Relaxed structures from a DFT study of F on O's site in amorphous InGaZnO4

They can include metastable forms and reference structures, such as a clean host or a free molecule. Learned potentials proposed many of the starting structures, and made any amorphous part.

A periodic cell (1 F, 24 Ga, 24 In, 95 O and 24 Zn atoms, charge +1), relaxed in r2SCAN:
168
Lattice="12.9342 0 0 0 12.9342 0 0 0 12.9342" pbc="T T T"
O 1.119 1.37 0.034
O 0.496 11.285 0.115
O 12.069 3.248 0.235
O 2.015 4.371 0.237
O 11.572 8.589 0.182
In 7.767 8.754 0.285
O 5.389 11.197 0.342
In 10.247 11.825 0.329
In 10.228 4.103 0.666
O 8.237 5.264 0.832
Zn 3.852 3.773 0.897
O 10.9 6.083 0.943
O 0.978 6.935 0.911
O 8.815 2.576 0.995
Zn 7.097 3.645 1.126
O 2.695 9.562 1.084
Zn 7.078 11.441 1.272
O 10.998 0.368 1.521
Zn 2.198 1.311 1.623
O 4.613 7.518 1.597
Ga 1.59 10.972 1.585
Zn 12.169 1.942 1.654
In 4.659 9.817 1.742
Ga 10.785 8.873 1.827
O 2.781 12.385 1.807
O 9.08 8.107 1.856
Zn 12.483 6.308 2.05
In 2.507 7.638 2.008
O 6.719 9.551 2.006
Ga 8.812 6.311 2.226
O 10.446 10.633 2.243
O 7.931 12.781 2.184
O 5.638 3.953 2.37
O 3.075 2.809 2.558
In 9.386 1.338 2.708
O 10.758 3.009 2.73
O 0.48 0.99 2.807
Zn 11.981 12.285 2.94
In 5.237 5.926 2.973
O 0.427 10.911 3.005
O 5.232 0.52 3.094
O 11.837 7.986 3.072
O 3.069 5.922 3.235
Zn 4.922 2.434 3.339
O 0.026 4.969 3.332
O 7.218 6.58 3.283
Ga 3.733 12.43 3.372
In 1.902 4.166 3.627
Zn 7.38 8.631 3.578
O 2.264 8.726 3.731
O 4.21 10.666 3.683
O 9.724 5.786 3.752
Ga 6.906 12.907 3.791
O 7.809 1.532 4.199
O 10.419 12.884 4.158
In 11.278 4.218 4.332
In 0.33 9.253 4.304
In 9.642 10.892 4.376
Ga 0.987 1.064 4.545
O 7.477 11.228 4.454
O 2.764 0.369 4.718
O 8.988 8.823 4.749
In 10.678 7.531 4.829
Zn 7.824 5.561 4.936
O 1.004 2.828 5.004
Zn 2.318 6.733 5.035
Ga 3.298 9.644 5.079
O 5.444 5.902 5.168
O 6.224 8.818 5.208
O 11.465 9.734 5.214
O 5.068 2.747 5.322
O 0.494 7.333 5.314
O 12.833 0.097 5.664
O 2.775 4.779 5.716
Ga 6.214 10.803 5.799
O 5.944 12.84 5.763
O 10.991 2.809 5.901
O 8.037 3.917 5.918
O 3.492 7.971 5.899
Ga 4.593 4.462 5.969
O 11.062 5.688 5.955
O 1.637 10.116 6.024
In 7.084 2.005 6.082
Ga 5.224 7.553 6.123
In 10.799 0.628 6.177
In 4.143 0.889 6.27
O 4.426 10.546 6.339
Zn 7.949 8.528 6.451
O 10.002 11.478 6.503
O 7.993 6.594 6.615
Zn 1.031 11.921 6.643
In 1.485 3.429 6.923
Ga 9.552 3.447 6.865
In 12.68 6.528 7.031
O 8.939 1.647 7.138
Ga 11.104 9.932 7.065
O 10.793 8.015 7.151
O 7.24 10.161 7.3
Zn 9.758 6.357 7.449
O 2.776 12.524 7.485
O 3.289 2.424 7.574
O 5.387 4.558 7.652
Ga 1.253 9.398 7.753
O 5.851 1.602 7.921
O 5.476 7.563 7.946
O 12.723 10.668 7.891
Zn 8.678 11.317 7.895
O 0.664 1.822 8.01
O 0.557 4.899 7.968
Ga 3.76 11.03 7.999
O 9.664 4.63 8.331
O 0.696 7.804 8.317
In 6.871 6.031 8.434
O 10.998 0.483 8.524
Ga 4.821 3.034 8.491
Zn 2.197 0.984 8.756
O 2.683 9.8 8.819
O 10.184 10.237 8.823
Zn 6.099 0.057 9.013
Zn 9.175 1.208 9.042
O 7.943 7.87 8.954
O 5.254 11.274 8.991
In 6.179 9.223 9.074
O 8.024 12.573 9.177
Ga 12.325 1.604 9.29
In 11.63 11.615 9.596
Zn 0.374 4.455 9.815
O 11.745 3.221 9.911
In 9.561 8.588 9.981
Ga 10.046 3.996 10.074
Zn 0.138 7.542 10.125
O 0.096 0.1 10.229
O 4.521 3.268 10.241
O 8.928 2.58 10.299
O 7.074 5.21 10.293
O 3.009 0.726 10.422
O 11.197 7.406 10.424
F 7.758 10.011 10.385
O 1.48 3.104 10.75
O 4.969 9.42 10.855
O 0.768 9.162 10.991
In 2.843 9.165 10.962
Ga 3.153 2.414 11.121
O 0.558 5.909 11.053
O 5.95 12.722 11.137
In 7.938 11.946 11.181
Zn 5.893 4.138 11.332
O 11.145 10.852 11.504
O 3.004 11.183 11.544
Ga 4.83 11.212 11.49
O 9.959 5.076 11.565
In 1.555 12.68 11.712
Zn 7.973 6.049 11.791
O 9.366 0.24 11.891
O 9.094 7.757 11.9
O 3.166 7.236 11.955
Zn 8.533 1.974 12.089
Ga 10.772 6.896 12.182
Ga 12.559 9.856 12.223
Zn 5.447 1.217 12.328
O 6.509 7.405 12.326
O 6.68 2.653 12.374
Ga 1.739 6.043 12.413
Ga 0.782 3.137 12.469
Ga 4.845 6.855 12.713
O 3.828 2.054 12.816
O 4.919 5.038 12.802
O 8.396 10.739 12.866

A periodic cell (1 F, 24 Ga, 24 In, 95 O and 24 Zn atoms, charge +1), relaxed in HSE06:
168
Lattice="12.9342 0 0 0 12.9342 0 0 0 12.9342" pbc="T T T"
O 1.134 1.373 0.025
O 0.522 11.276 0.115
O 12.066 3.239 0.239
O 2.002 4.384 0.222
O 11.569 8.605 0.184
In 7.777 8.748 0.292
In 10.237 11.821 0.324
O 5.388 11.189 0.375
In 10.231 4.113 0.647
O 8.249 5.27 0.837
Zn 3.829 3.775 0.88
O 10.927 6.072 0.918
O 1.002 6.929 0.921
O 8.828 2.592 0.989
Zn 7.1 3.654 1.115
O 2.713 9.563 1.115
Zn 7.099 11.417 1.295
O 10.976 0.354 1.525
Zn 2.17 1.308 1.639
O 4.609 7.506 1.611
Ga 1.599 10.968 1.593
Zn 12.135 1.939 1.665
O 9.086 8.087 1.843
Ga 10.783 8.871 1.829
In 4.669 9.807 1.758
O 2.768 12.391 1.829
Zn 12.492 6.302 2.047
In 2.514 7.641 2.017
O 6.723 9.532 2.009
Ga 8.793 6.306 2.244
O 10.425 10.625 2.242
O 7.902 12.804 2.187
O 5.638 3.961 2.37
O 3.057 2.821 2.557
In 9.372 1.336 2.703
O 10.737 3.002 2.741
O 0.461 0.996 2.819
Zn 11.972 12.277 2.936
In 5.229 5.916 2.98
O 0.415 10.892 2.995
O 5.224 0.526 3.125
O 11.827 7.981 3.076
O 3.067 5.917 3.238
Zn 4.905 2.445 3.338
O 0.019 4.95 3.335
O 7.206 6.57 3.293
Ga 3.734 12.427 3.377
In 1.897 4.17 3.637
Zn 7.376 8.619 3.588
O 2.253 8.721 3.732
O 4.197 10.661 3.674
O 9.717 5.79 3.76
Ga 6.903 12.916 3.803
O 7.818 1.526 4.215
O 10.41 12.87 4.164
In 11.259 4.222 4.321
In 0.326 9.245 4.3
In 9.639 10.89 4.388
Ga 0.986 1.07 4.548
O 7.476 11.241 4.464
O 2.762 0.371 4.717
O 8.994 8.827 4.742
In 10.677 7.54 4.829
O 1.038 2.824 5.014
Zn 7.808 5.556 4.959
Zn 2.33 6.734 5.035
Ga 3.291 9.642 5.072
O 5.438 5.905 5.171
O 6.238 8.815 5.222
O 11.471 9.727 5.215
O 5.075 2.753 5.326
O 0.506 7.334 5.312
O 12.833 0.115 5.672
O 2.781 4.776 5.717
Ga 6.222 10.805 5.809
O 5.94 12.844 5.78
O 10.98 2.808 5.878
O 8.039 3.904 5.932
O 11.078 5.704 5.939
O 3.503 7.976 5.885
Ga 4.594 4.463 5.974
O 1.635 10.111 6.022
In 7.089 2.002 6.086
Ga 5.227 7.559 6.125
In 10.797 0.625 6.165
In 4.144 0.893 6.251
O 4.428 10.541 6.318
Zn 7.96 8.526 6.452
O 10.012 11.469 6.509
O 7.978 6.587 6.642
Zn 1.025 11.914 6.632
In 1.504 3.424 6.924
Ga 9.556 3.427 6.865
In 12.696 6.518 7.009
O 8.952 1.631 7.128
O 10.76 8.018 7.134
Ga 11.105 9.924 7.065
O 7.256 10.162 7.296
Zn 9.761 6.327 7.422
O 2.782 12.52 7.467
O 3.307 2.414 7.559
O 5.374 4.57 7.658
Ga 1.245 9.4 7.749
O 5.878 1.614 7.924
O 0.58 4.902 7.946
O 5.47 7.588 7.947
O 12.719 10.666 7.889
Zn 8.692 11.308 7.911
O 0.683 1.839 8.026
Ga 3.758 11.023 7.973
O 9.704 4.607 8.321
O 0.65 7.819 8.299
O 11.012 0.481 8.527
Ga 4.832 3.03 8.48
In 6.839 6.059 8.451
Zn 2.213 0.971 8.743
O 2.678 9.802 8.806
O 10.199 10.228 8.838
O 5.264 11.267 8.931
Zn 6.111 0.043 8.996
Zn 9.184 1.2 9.039
O 7.918 7.884 8.973
In 6.178 9.246 9.069
O 8.032 12.568 9.191
Ga 12.338 1.601 9.292
In 11.634 11.617 9.593
Zn 0.401 4.456 9.8
O 11.766 3.22 9.91
In 9.552 8.575 9.968
Ga 10.07 3.989 10.07
Zn 0.13 7.554 10.122
O 0.099 0.09 10.225
O 4.514 3.249 10.225
O 8.962 2.572 10.298
O 7.049 5.23 10.291
O 2.989 0.724 10.426
O 11.189 7.423 10.435
F 7.763 10.024 10.378
O 1.481 3.108 10.759
O 4.963 9.449 10.838
In 2.847 9.178 10.947
O 0.594 5.923 11.025
O 0.779 9.16 11.001
Ga 3.144 2.41 11.114
O 5.938 12.699 11.145
In 7.919 11.942 11.189
Zn 5.866 4.141 11.321
O 11.173 10.887 11.515
Ga 4.82 11.207 11.54
O 9.956 5.076 11.554
O 2.998 11.184 11.553
In 1.548 12.68 11.711
Zn 7.966 6.06 11.785
O 9.328 0.225 11.917
O 9.088 7.763 11.892
O 3.174 7.257 11.955
Zn 8.538 1.981 12.086
Ga 10.76 6.907 12.183
Ga 12.566 9.863 12.225
Zn 5.456 1.233 12.309
O 6.504 7.421 12.35
O 6.686 2.664 12.362
Ga 1.745 6.059 12.403
Ga 0.778 3.137 12.473
Ga 4.843 6.86 12.721
O 3.838 2.066 12.795
O 4.91 5.048 12.797
O 8.39 10.729 12.866

A periodic cell (1 F, 24 Ga, 24 In, 95 O and 24 Zn atoms, charge -1), relaxed in r2SCAN:
168
Lattice="12.9342 0 0 0 12.9342 0 0 0 12.9342" pbc="T T T"
O 1.161 1.349 0.001
O 0.471 11.211 0.056
O 12.065 3.189 0.195
O 2.06 4.338 0.244
O 11.637 8.505 0.299
In 7.886 9.173 0.34
O 5.367 11.22 0.262
In 10.233 4.084 0.707
In 9.522 11.749 0.673
Zn 3.907 3.739 0.85
O 8.234 5.353 0.824
O 1.032 6.878 0.919
O 10.895 6.054 0.999
O 8.76 2.623 1.065
Zn 7.056 3.803 1.066
O 2.749 9.549 1.111
Zn 6.547 12.341 1.233
O 10.804 0.295 1.434
Zn 12.093 1.789 1.523
Ga 1.59 10.934 1.537
Zn 2.195 1.258 1.602
O 4.64 7.543 1.685
In 4.741 9.811 1.718
O 2.792 12.346 1.774
O 9.087 8.181 1.907
Ga 10.809 8.874 1.894
In 2.537 7.625 2.011
Zn 12.501 6.345 2.056
O 6.734 9.655 2.085
Ga 8.842 6.381 2.209
O 5.634 3.944 2.38
O 10.482 10.613 2.427
O 8.075 12.565 2.355
O 3.127 2.724 2.511
O 0.427 0.892 2.721
O 10.793 2.98 2.71
In 9.362 1.363 2.766
Zn 11.902 12.204 2.809
O 5.359 0.365 2.904
In 5.263 5.926 3.002
O 0.424 10.863 2.959
O 11.837 7.961 3.143
O 3.091 5.882 3.226
Zn 4.99 2.345 3.27
O 0.083 4.975 3.313
O 7.243 6.601 3.294
Ga 3.773 12.363 3.328
In 1.949 4.118 3.548
Zn 7.424 8.67 3.555
O 9.774 5.817 3.726
O 4.152 10.595 3.67
O 2.184 8.611 3.766
Ga 6.946 12.793 3.969
O 10.439 0.022 4.16
O 7.728 1.511 4.23
In 11.326 4.223 4.283
In 0.281 9.244 4.331
In 9.686 10.9 4.448
Ga 0.985 0.979 4.451
O 2.819 0.397 4.6
O 7.551 11.159 4.625
O 9.016 8.777 4.774
O 1.042 2.754 4.895
Zn 7.911 5.711 4.938
In 10.689 7.474 4.934
Zn 2.211 6.687 5.039
Ga 3.24 9.555 5.063
O 5.453 5.906 5.185
O 6.224 8.781 5.209
O 5.103 2.75 5.25
O 11.451 9.755 5.284
O 0.381 7.282 5.381
O 5.799 12.674 5.628
O 12.871 0.093 5.651
O 2.753 4.728 5.677
O 8.204 4.055 5.803
Ga 6.156 10.701 5.825
O 11.109 2.851 5.91
Ga 4.57 4.458 5.916
O 3.462 7.871 5.893
O 10.98 5.537 6.019
O 1.612 10.049 6.013
In 7.165 2.266 6.072
Ga 5.209 7.552 6.15
In 10.839 0.708 6.176
In 4.142 0.88 6.21
O 4.376 10.389 6.322
Zn 7.968 8.55 6.415
O 10.026 11.59 6.484
O 7.999 6.639 6.695
Zn 0.935 11.844 6.688
In 1.415 3.369 6.83
Ga 9.745 3.763 6.821
O 8.975 1.926 7.125
In 12.557 6.465 7.11
Ga 11.118 10.007 7.14
O 10.83 8.006 7.18
O 7.258 10.127 7.316
O 2.769 12.483 7.408
O 3.254 2.401 7.5
O 5.415 4.526 7.597
O 5.813 1.612 7.758
Ga 1.174 9.333 7.763
Zn 8.643 11.398 7.809
O 0.589 4.85 7.933
O 12.744 10.637 7.884
Ga 3.698 10.947 7.939
O 0.634 1.795 7.992
Zn 9.587 6.727 7.994
O 5.535 7.622 7.977
Ga 4.776 3.017 8.421
O 9.64 4.769 8.439
In 6.867 6.064 8.441
O 0.67 7.724 8.358
O 10.936 0.566 8.481
Zn 2.179 0.944 8.669
O 10.065 10.338 8.738
Zn 5.978 0.038 8.845
O 2.626 9.753 8.808
O 5.259 11.212 8.792
Zn 9.123 1.337 8.944
O 7.931 12.714 9.008
O 8.192 7.886 9.077
In 6.295 9.271 9.11
Ga 12.291 1.605 9.279
Zn 0.453 4.411 9.784
O 11.762 3.259 9.858
In 11.175 11.832 9.938
Ga 10.075 4.013 10.128
O 4.487 3.258 10.169
Zn 0.096 7.456 10.169
In 9.771 8.824 10.21
O 12.858 0.121 10.297
O 2.915 0.671 10.355
O 9.045 2.51 10.419
O 6.962 5.444 10.359
O 11.15 7.216 10.404
F 7.737 10.141 10.569
O 1.512 3.062 10.752
O 4.983 9.493 10.799
O 5.715 12.788 10.844
In 2.901 9.114 10.927
In 7.833 12.214 11.048
Ga 3.175 2.323 11.094
O 0.651 5.82 11.055
O 11.273 10.13 11.077
O 0.917 8.836 11.214
Zn 5.742 4.313 11.266
Ga 4.756 11.291 11.424
O 9.816 12.501 11.437
O 2.937 11.152 11.506
O 9.956 5.037 11.643
In 1.466 12.636 11.65
Zn 7.892 6.276 11.869
O 3.265 7.224 11.984
O 9.138 7.841 12.008
Zn 5.675 1.322 12.219
Zn 8.431 2.061 12.158
Ga 10.735 6.833 12.213
Ga 12.612 9.7 12.229
O 6.668 2.978 12.273
Ga 1.822 6.035 12.409
Ga 0.805 3.132 12.465
O 6.563 7.67 12.504
O 7.449 0.414 12.741
O 3.958 2.035 12.739
Ga 4.938 6.963 12.794
O 4.951 5.142 12.878

A periodic cell (1 F, 24 Ga, 24 In, 95 O and 24 Zn atoms, charge -1), relaxed in HSE06:
168
Lattice="12.9342 0 0 0 12.9342 0 0 0 12.9342" pbc="T T T"
O 0.483 11.2 0.055
O 12.069 3.184 0.221
O 2.05 4.348 0.228
O 11.64 8.511 0.315
O 5.356 11.213 0.278
In 7.892 9.17 0.359
In 10.237 4.089 0.693
In 9.507 11.732 0.706
Zn 3.891 3.75 0.834
O 8.235 5.365 0.816
O 1.052 6.867 0.928
Zn 7.056 3.815 1.046
O 10.904 6.042 0.99
O 8.775 2.637 1.057
O 2.761 9.55 1.129
Zn 6.528 12.37 1.224
O 10.788 0.281 1.452
Ga 1.593 10.927 1.541
Zn 2.168 1.258 1.617
Zn 12.063 1.797 1.56
O 4.628 7.525 1.688
In 4.746 9.801 1.723
O 2.774 12.35 1.79
O 9.09 8.165 1.907
Ga 10.809 8.864 1.907
In 2.54 7.628 2.016
Zn 12.508 6.33 2.054
O 6.724 9.62 2.087
Ga 8.819 6.374 2.217
O 8.065 12.58 2.343
O 5.62 3.956 2.361
O 10.469 10.597 2.448
O 3.102 2.74 2.516
O 0.417 0.902 2.74
O 10.77 2.977 2.734
In 9.357 1.361 2.768
Zn 11.895 12.193 2.82
O 5.358 0.371 2.906
In 5.252 5.92 3.007
O 0.415 10.845 2.952
O 3.084 5.879 3.234
O 11.833 7.946 3.156
Zn 4.966 2.363 3.266
O 0.069 4.948 3.317
O 7.226 6.585 3.3
Ga 3.776 12.367 3.322
In 1.938 4.124 3.568
Zn 7.421 8.653 3.567
O 9.743 5.807 3.731
O 4.157 10.603 3.651
O 2.192 8.626 3.752
Ga 6.949 12.797 3.962
O 10.428 0.012 4.175
O 7.735 1.508 4.227
In 11.302 4.232 4.291
In 0.289 9.233 4.329
Ga 0.992 0.99 4.461
In 9.693 10.891 4.469
O 2.828 0.403 4.596
O 7.561 11.174 4.628
O 9.021 8.775 4.782
O 1.062 2.755 4.918
Zn 7.93 5.69 4.946
In 10.685 7.484 4.931
Zn 2.252 6.691 5.041
Ga 3.251 9.565 5.043
O 5.436 5.91 5.185
O 6.245 8.785 5.225
O 5.105 2.753 5.25
O 11.462 9.74 5.284
O 0.439 7.304 5.387
O 5.813 12.694 5.629
O 12.877 0.11 5.66
O 2.763 4.723 5.684
O 8.175 4.03 5.835
Ga 6.178 10.709 5.834
O 11.068 2.851 5.907
Ga 4.575 4.459 5.923
O 3.487 7.893 5.878
O 11.028 5.591 5.968
O 1.632 10.05 5.997
In 7.15 2.234 6.062
Ga 5.222 7.559 6.145
In 10.845 0.695 6.174
In 4.146 0.876 6.2
O 4.39 10.408 6.29
Zn 7.979 8.541 6.429
O 10.045 11.576 6.493
O 7.989 6.623 6.707
Zn 0.935 11.83 6.673
In 1.434 3.367 6.843
Ga 9.695 3.688 6.849
O 8.951 1.883 7.126
In 12.588 6.469 7.077
Ga 11.136 9.995 7.147
O 10.832 8.007 7.183
O 7.278 10.132 7.317
O 2.782 12.481 7.392
O 3.267 2.39 7.486
O 5.4 4.536 7.607
Ga 1.193 9.317 7.737
O 5.82 1.611 7.756
Zn 8.669 11.386 7.833
O 0.59 4.848 7.913
O 12.769 10.613 7.856
Ga 3.704 10.941 7.909
O 0.65 1.806 8.011
Zn 9.595 6.706 7.976
O 5.545 7.644 7.972
O 0.667 7.724 8.342
Ga 4.782 3.012 8.41
O 9.673 4.742 8.425
In 6.853 6.089 8.446
O 10.943 0.565 8.488
Zn 2.197 0.931 8.655
O 5.271 11.209 8.74
Zn 5.998 0.027 8.844
O 2.641 9.745 8.781
O 10.099 10.342 8.758
Zn 9.126 1.318 8.958
O 7.943 12.696 9.041
O 8.21 7.894 9.065
In 6.29 9.293 9.099
Ga 12.301 1.596 9.284
Zn 0.463 4.412 9.771
O 11.776 3.248 9.864
In 11.145 11.848 9.988
Ga 10.095 4.002 10.128
O 4.481 3.238 10.154
Zn 0.102 7.465 10.161
In 9.779 8.822 10.211
O 12.837 0.113 10.317
O 2.887 0.675 10.363
O 9.059 2.51 10.417
O 6.944 5.47 10.35
O 11.158 7.238 10.43
F 7.725 10.146 10.561
O 1.504 3.069 10.761
O 4.968 9.513 10.771
O 5.704 12.763 10.838
In 2.893 9.127 10.904
O 0.686 5.834 11.025
Ga 3.158 2.325 11.089
O 11.255 10.142 11.104
In 7.816 12.201 11.075
Zn 5.722 4.321 11.245
O 0.914 8.857 11.201
Ga 4.744 11.285 11.448
O 2.927 11.153 11.5
O 9.787 12.502 11.471
O 9.979 5.029 11.637
In 1.455 12.633 11.652
Zn 7.862 6.306 11.868
O 3.263 7.248 11.977
O 9.131 7.848 12.006
Zn 5.668 1.349 12.172
Zn 8.424 2.066 12.156
Ga 10.719 6.834 12.219
Ga 12.607 9.697 12.231
O 6.671 3 12.251
Ga 1.827 6.045 12.398
Ga 0.801 3.128 12.472
O 6.545 7.7 12.512
O 7.408 0.435 12.726
O 3.961 2.056 12.719
Ga 4.927 6.974 12.792
O 1.178 1.349 12.926
O 4.935 5.157 12.851

A periodic cell (24 Ga, 24 In, 96 O and 24 Zn atoms), relaxed in r2SCAN:
168
Lattice="12.9342 0 0 0 12.9342 0 0 0 12.9342" pbc="T T T"
O 1.112 1.411 0.069
O 11.967 3.144 0.142
O 0.601 11.313 0.125
O 11.536 8.701 0.203
In 7.654 8.758 0.287
O 1.929 4.415 0.352
In 10.202 4.06 0.746
Zn 6.824 12.429 0.725
In 9.677 11.795 0.8
Zn 3.837 3.755 0.908
O 8.27 5.229 0.897
O 11.013 6.016 0.896
O 8.762 2.519 1.05
O 1.061 7.077 1.003
Zn 7.072 3.648 1.123
O 2.966 9.702 1.123
O 10.943 0.29 1.492
Zn 12.122 1.83 1.542
O 4.735 7.377 1.601
Ga 1.687 10.987 1.598
Zn 2.144 1.338 1.686
In 4.917 10.277 1.652
Ga 10.744 8.842 1.842
O 2.788 12.457 1.836
O 9.061 8.064 1.881
Zn 12.548 6.359 2.049
In 2.718 7.745 1.965
O 6.731 9.446 2.011
O 5.527 12.293 2.107
O 8.197 12.564 2.2
Ga 8.807 6.298 2.29
O 5.623 3.909 2.387
O 10.412 10.568 2.432
O 3.098 2.783 2.607
O 10.764 2.991 2.731
O 0.393 0.968 2.797
In 9.381 1.356 2.821
Zn 11.958 12.208 2.909
In 5.268 5.892 3.026
O 0.451 10.855 2.952
O 11.824 7.959 3.079
O 0.041 4.955 3.285
O 3.111 5.911 3.255
O 7.253 6.5 3.384
Ga 3.764 12.429 3.391
Zn 4.939 2.489 3.492
Ga 6.801 12.74 3.524
In 1.913 4.182 3.621
Zn 7.339 8.589 3.573
O 4.134 10.653 3.743
O 9.752 5.755 3.813
O 2.296 8.626 3.761
O 5.042 0.623 4.135
O 7.623 1.423 4.117
O 10.399 12.87 4.189
In 11.358 4.178 4.345
In 0.348 9.219 4.268
Ga 0.875 1.071 4.541
In 9.576 10.883 4.454
O 7.372 11.327 4.607
O 8.991 8.794 4.733
O 2.538 0.208 4.757
In 10.726 7.508 4.864
O 0.954 2.843 4.995
Zn 7.917 5.543 5.009
Zn 2.356 6.779 4.961
Ga 3.345 9.601 5.085
O 6.238 8.76 5.225
O 11.498 9.719 5.209
O 5.486 5.898 5.253
O 0.512 7.305 5.291
O 5.104 2.825 5.451
O 12.778 0.08 5.686
O 2.751 4.759 5.71
O 10.934 2.761 5.857
Ga 4.555 4.497 6.013
O 11.164 5.595 5.993
O 3.51 7.936 6
O 1.679 10.055 5.985
Ga 6.232 10.9 6.003
In 4.087 0.805 6.121
In 7.057 1.894 6.108
O 7.954 3.926 6.07
In 10.776 0.548 6.217
Ga 5.253 7.548 6.189
Zn 7.926 8.496 6.353
O 4.466 10.453 6.418
O 9.961 11.395 6.544
Zn 1.12 11.892 6.466
O 5.954 12.781 6.613
O 8.179 6.607 6.785
In 1.552 3.39 6.919
Ga 9.539 3.38 6.874
In 12.8 6.489 7.022
O 8.961 1.571 7.106
O 10.88 7.937 7.071
Ga 11.144 9.867 7.058
O 7.255 10.036 7.356
Zn 9.973 6.268 7.529
O 2.77 12.475 7.463
O 3.378 2.293 7.558
O 5.177 4.631 7.748
Ga 1.28 9.374 7.726
O 12.794 10.659 7.791
O 0.716 1.822 7.994
O 0.698 4.896 7.995
O 5.833 7.489 7.968
Ga 3.743 11.012 8.021
Zn 8.742 11.057 8.084
O 6.302 1.937 8.178
In 6.939 5.656 8.233
O 9.607 4.54 8.378
O 0.688 7.807 8.358
O 11.048 0.486 8.494
Ga 4.862 2.972 8.499
Zn 6.219 0.059 8.726
Zn 2.226 0.922 8.726
O 2.65 9.807 8.841
O 10.347 10.138 8.812
Zn 9.142 1.096 9.004
In 6.117 9.208 9.113
O 5.211 11.271 9.079
O 8.086 12.45 9.23
Ga 12.362 1.622 9.263
In 11.793 11.604 9.449
O 11.803 3.264 9.822
Zn 0.408 4.531 9.839
Ga 10.08 3.882 10.107
O 7.86 9.695 10.104
O 0.142 0.14 10.216
O 4.488 3.278 10.235
O 7.136 5.216 10.2
Zn 0.057 7.59 10.162
O 2.968 0.776 10.432
O 9.178 2.332 10.422
O 11.119 7.49 10.468
In 9.858 9.19 10.746
O 4.835 9.315 10.745
O 1.449 3.185 10.808
O 5.844 12.864 10.913
In 2.805 9.158 11.032
Ga 3.099 2.471 11.119
O 0.47 5.948 11.147
O 0.774 9.128 11.091
Ga 4.816 11.257 11.131
In 7.671 11.538 11.102
Zn 5.849 4.249 11.256
O 11.266 10.784 11.28
O 9.926 4.977 11.568
O 3.045 11.216 11.563
In 1.58 12.721 11.733
Zn 7.963 6.036 11.773
Zn 5.432 1.399 11.987
O 3.139 7.231 12.042
O 9.086 7.621 12.022
Zn 8.437 1.932 12.12
Ga 10.742 6.72 12.126
O 6.489 7.349 12.238
O 6.678 2.797 12.309
Ga 12.578 9.936 12.287
O 8.311 0.031 12.457
Ga 0.743 3.182 12.522
Ga 1.683 6.097 12.499
O 8.878 10.325 12.518
O 5.991 10.877 12.64
Ga 4.845 6.821 12.727
O 3.836 2.094 12.775
O 4.871 5 12.758
